Orthorhombic Hf3ZrTi4Al6 from first principles

Hf3ZrTi4Al6 was modelled from Hf2Ti2Al3 (P6/mmm; itself a constructed crystal) by replacing 25% of the Hf by Zr in an ordered pattern.

How was it computed?
We optimised the atoms and lattice with plane-wave r2SCAN in VASP, keeping the symmetry. We then ran TM (VASP) on the result. For comparison we relaxed it with PBEsol (GPAW) and the machine-learned potential MACE-MPA-0.

Computing times, on virtual CPUs of a shared Intel Xeon server
Method | k-points | One run
r2SCAN (VASP) | 7×7×7 | not given
r2SCAN (GPAW) | 7×7×7 | 18 min on 8 CPUs
PBEsol (GPAW) | 7×7×7 | 8.1 min on 8 CPUs
TM (VASP) | 7×7×7 | not given
MACE-MPA-0 | n/a | under 1 s on 1 CPU
One run is the wall time to compute the 14-atom cell from scratch, at fixed geometry with those k-points, plus any analysis of its bands, orbitals and charges, which differs between methods.

TM is Tao and Mo's meta-GGA, which comes from an expansion of the density matrix. The density of states is a broadened average over interpolated bands, and can be 20% or more from the value at the Fermi level itself.

Where are the atoms?
data_Hf3ZrTi4Al6
_symmetry_space_group_name_H-M 'Imm2'
_symmetry_Int_Tables_number 44
_cell_length_a 5.25
_cell_length_b 10.343
_cell_length_c 9.096
_cell_angle_alpha 90
_cell_angle_beta 90
_cell_angle_gamma 90
loop_
_atom_site_label
_atom_site_fract_x
_atom_site_fract_y
_atom_site_fract_z
Al1 0 0.2505 0.5001
Al2 0.2501 0.2504 0.25
Ti1 0 0.117 0.9989
Ti2 0 0.3829 0.0011
Zr1 0 0 0.3335
Hf1 0 0.5 0.3332
Hf2 0.5 0 0.1663
Hf3 0 0 0.667

What is known of its stability?
At 0 K, MACE-MPA-0 finds no imaginary vibration in a supercell of 28 atoms.

What does the calculation predict?
Method | Formation energy (eV/atom) | Volume per atom (Å³) | Bulk modulus (GPa) | Density of states within 0.4 eV of E_F (states/eV per atom)
r2SCAN | −0.466 | 17.64 | n/a | 0.56
PBEsol | −0.419 | 17.36 | n/a | 0.62
MACE-MPA-0 | −0.334 | 17.89 | 107 | n/a
TM | n/a | n/a | n/a | 0.61

It has no band gap in r2SCAN, and the states at the Fermi level are mainly Ti d and Hf d.